Relaxed structures: MnFe3B4

In MnFe3B4, every B atom was replaced by C or P. Each began in the structure of MnFe3B4, and the atoms and the lattice relaxed within its symmetry.

MnFe3B4 (Pmm2), spin-polarized, relaxed in LDA (our DFT code):
{"group": "Pmm2", "cell": {"a": 2.79, "b": 2.951, "c": 7.354}, "sites": [["B", "1a", 0, 0, 0.2852], ["B", "1b", 0, 0.5, 0.4273], ["B", "1c", 0.5, 0, 0.7787], ["B", "1d", 0.5, 0.5, 0.9208], ["Fe", "1b", 0, 0.5, 0.7128], ["Fe", "1c", 0.5, 0, 0.4927], ["Fe", "1d", 0.5, 0.5, 0.2117], ["Mn", "1a", 0, 0, 0.995]]}

MnFe3C4 (Pmm2), unstable to distortion according to a learned potential, relaxed in LDA (our DFT code):
{"group": "Pmm2", "cell": {"a": 2.664, "b": 3.344, "c": 6.563}, "sites": [["C", "1a", 0, 0, 0.2719], ["C", "1b", 0, 0.5, 0.4343], ["C", "1c", 0.5, 0, 0.7705], ["C", "1d", 0.5, 0.5, 0.936], ["Fe", "1b", 0, 0.5, 0.7197], ["Fe", "1c", 0.5, 0, 0.4841], ["Fe", "1d", 0.5, 0.5, 0.2242], ["Mn", "1a", 0, 0, 0.9836]]}

MnFe3C4 (Pmm2), unstable to distortion according to a learned potential, relaxed in r2SCAN (our DFT code):
{"group": "Pmm2", "cell": {"a": 2.706, "b": 3.453, "c": 6.555}, "sites": [["C", "1a", 0, 0, 0.2723], ["C", "1b", 0, 0.5, 0.4338], ["C", "1c", 0.5, 0, 0.771], ["C", "1d", 0.5, 0.5, 0.9356], ["Fe", "1b", 0, 0.5, 0.7205], ["Fe", "1c", 0.5, 0, 0.4833], ["Fe", "1d", 0.5, 0.5, 0.225], ["Mn", "1a", 0, 0, 0.9826]]}

MnFe3P4 (Pmm2), unstable to distortion according to a learned potential, relaxed in LDA (our DFT code):
{"group": "Pmm2", "cell": {"a": 2.715, "b": 3.806, "c": 8.27}, "sites": [["Fe", "1b", 0, 0.5, 0.7544], ["Fe", "1c", 0.5, 0, 0.4489], ["Fe", "1d", 0.5, 0.5, 0.2608], ["Mn", "1a", 0, 0, 0.9463], ["P", "1a", 0, 0, 0.2279], ["P", "1b", 0, 0.5, 0.4802], ["P", "1c", 0.5, 0, 0.7273], ["P", "1d", 0.5, 0.5, 0.9783]]}

MnFe3P4 (Pmm2), unstable to distortion according to a learned potential, relaxed in r2SCAN (our DFT code):
{"group": "Pmm2", "cell": {"a": 2.756, "b": 3.874, "c": 8.326}, "sites": [["Fe", "1b", 0, 0.5, 0.7542], ["Fe", "1c", 0.5, 0, 0.4491], ["Fe", "1d", 0.5, 0.5, 0.2611], ["Mn", "1a", 0, 0, 0.9467], ["P", "1a", 0, 0, 0.2314], ["P", "1b", 0, 0.5, 0.4768], ["P", "1c", 0.5, 0, 0.7308], ["P", "1d", 0.5, 0.5, 0.974]]}

MnFe3C4 (Pmm2), held on the lattice of MnFe3B4, spin-polarized, relaxed in PBEsol (VASP) (doubtful: a control may not isolate what it is meant to, or may not be quite as described):
{"group": "Pmm2", "cell": {"a": 2.867, "b": 2.94, "c": 7.438}, "sites": [["C", "1a", 0, 0, 0.2841], ["C", "1b", 0, 0.5, 0.4282], ["C", "1c", 0.5, 0, 0.7274], ["C", "1d", 0.5, 0.5, 0.9826], ["Fe", "1b", 0, 0.5, 0.693], ["Fe", "1c", 0.5, 0, 0.4793], ["Fe", "1d", 0.5, 0.5, 0.2288], ["Mn", "1a", 0, 0, 0.0008]]}

MnFe3C4 (Pmm2), held on the lattice of MnFe3B4, spin-polarized, relaxed in LDA (our DFT code) (doubtful: a control may not isolate what it is meant to, or may not be quite as described):
{"group": "Pmm2", "cell": {"a": 2.79, "b": 2.95, "c": 7.354}, "sites": [["C", "1a", 0, 0, 0.2787], ["C", "1b", 0, 0.5, 0.4321], ["C", "1c", 0.5, 0, 0.729], ["C", "1d", 0.5, 0.5, 0.9829], ["Fe", "1b", 0, 0.5, 0.6945], ["Fe", "1c", 0.5, 0, 0.4776], ["Fe", "1d", 0.5, 0.5, 0.2304], ["Mn", "1a", 0, 0, 0.9991]]}

MnFe3C4 (Pmm2), held on the lattice of MnFe3B4, spin-polarized, relaxed in r2SCAN (our DFT code) (doubtful):
{"group": "Pmm2", "cell": {"a": 2.926, "b": 2.935, "c": 7.625}, "sites": [["C", "1a", 0, 0, 0.7099], ["C", "1b", 0, 0.5, 0.2819], ["C", "1c", 0.5, 0, 0.5781], ["C", "1d", 0.5, 0.5, 0.0046], ["Fe", "1b", 0, 0.5, 0.519], ["Fe", "1c", 0.5, 0, 0.3163], ["Fe", "1d", 0.5, 0.5, 0.7671], ["Mn", "1a", 0, 0, 0.999]]}
